Relaxed structures from a DFT study of the reaction Mo(Cp)* → Mo* + (Cp)* on Mo(110) precovered with 10.7 O per nm²

They can include metastable forms and reference structures, such as a clean host or a free molecule. Learned potentials proposed many of the starting structures, and made any amorphous part.

A slab (Mo64O12), relaxed in rev-vdW-DF2 with the first 32 atoms held:
76
Lattice="10.9074 0 0 -3.6358 10.2836 0 0 0 25" pbc="T T F"
Mo 0 0 6
Mo 2.727 0 6
Mo 5.454 0 6
Mo 8.181 0 6
Mo -0.909 2.571 6
Mo 1.818 2.571 6
Mo 4.545 2.571 6
Mo 7.272 2.571 6
Mo -1.818 5.142 6
Mo 0.909 5.142 6
Mo 3.636 5.142 6
Mo 6.363 5.142 6
Mo -2.727 7.713 6
Mo 0 7.713 6
Mo 2.727 7.713 6
Mo 5.454 7.713 6
Mo 0.909 1.285 8.226
Mo 3.636 1.285 8.226
Mo 6.363 1.285 8.226
Mo 9.089 1.285 8.226
Mo 0 3.856 8.226
Mo 2.727 3.856 8.226
Mo 5.454 3.856 8.226
Mo 8.181 3.856 8.226
Mo -0.909 6.427 8.226
Mo 1.818 6.427 8.226
Mo 4.545 6.427 8.226
Mo 7.272 6.427 8.226
Mo -1.818 8.998 8.226
Mo 0.909 8.998 8.226
Mo 3.636 8.998 8.226
Mo 6.363 8.998 8.226
Mo 3.66 5.122 10.403
Mo 6.377 5.124 10.446
Mo -0.897 2.556 10.48
Mo 1.841 2.566 10.486
Mo 4.564 2.576 10.486
Mo 7.283 2.565 10.47
Mo -1.815 5.131 10.454
Mo 0.916 5.146 10.454
Mo -2.696 7.677 10.494
Mo 0.027 7.69 10.464
Mo 2.738 7.687 10.462
Mo 5.465 7.682 10.467
Mo -3.598 10.256 10.494
Mo -0.868 10.263 10.491
Mo 1.835 10.281 10.469
Mo 4.565 10.267 10.482
Mo -0.03 3.762 12.639
Mo 1.922 6.37 12.574
Mo 4.606 6.434 12.643
Mo 3.767 9.007 12.648
Mo 0.995 1.175 12.741
Mo 3.711 1.205 12.717
Mo 9.163 1.236 12.743
Mo 6.437 1.26 12.721
Mo 2.681 3.829 12.669
Mo 8.124 3.812 12.735
Mo 5.394 3.857 12.682
Mo 7.361 6.399 12.655
Mo -1.646 8.942 12.738
Mo 1.129 8.982 12.747
Mo 6.521 8.974 12.723
Mo -0.82 6.23 12.778
O 0.493 7.361 13.795
O 5.06 7.996 13.837
O 2.321 0.243 13.93
O 5.042 0.274 13.923
O 7.736 0.293 13.894
O 10.482 0.306 13.939
O 1.292 2.89 13.851
O 3.997 2.926 13.856
O 6.701 2.94 13.905
O 9.504 2.897 13.884
O 8.641 5.456 13.896
O 7.859 7.995 13.862
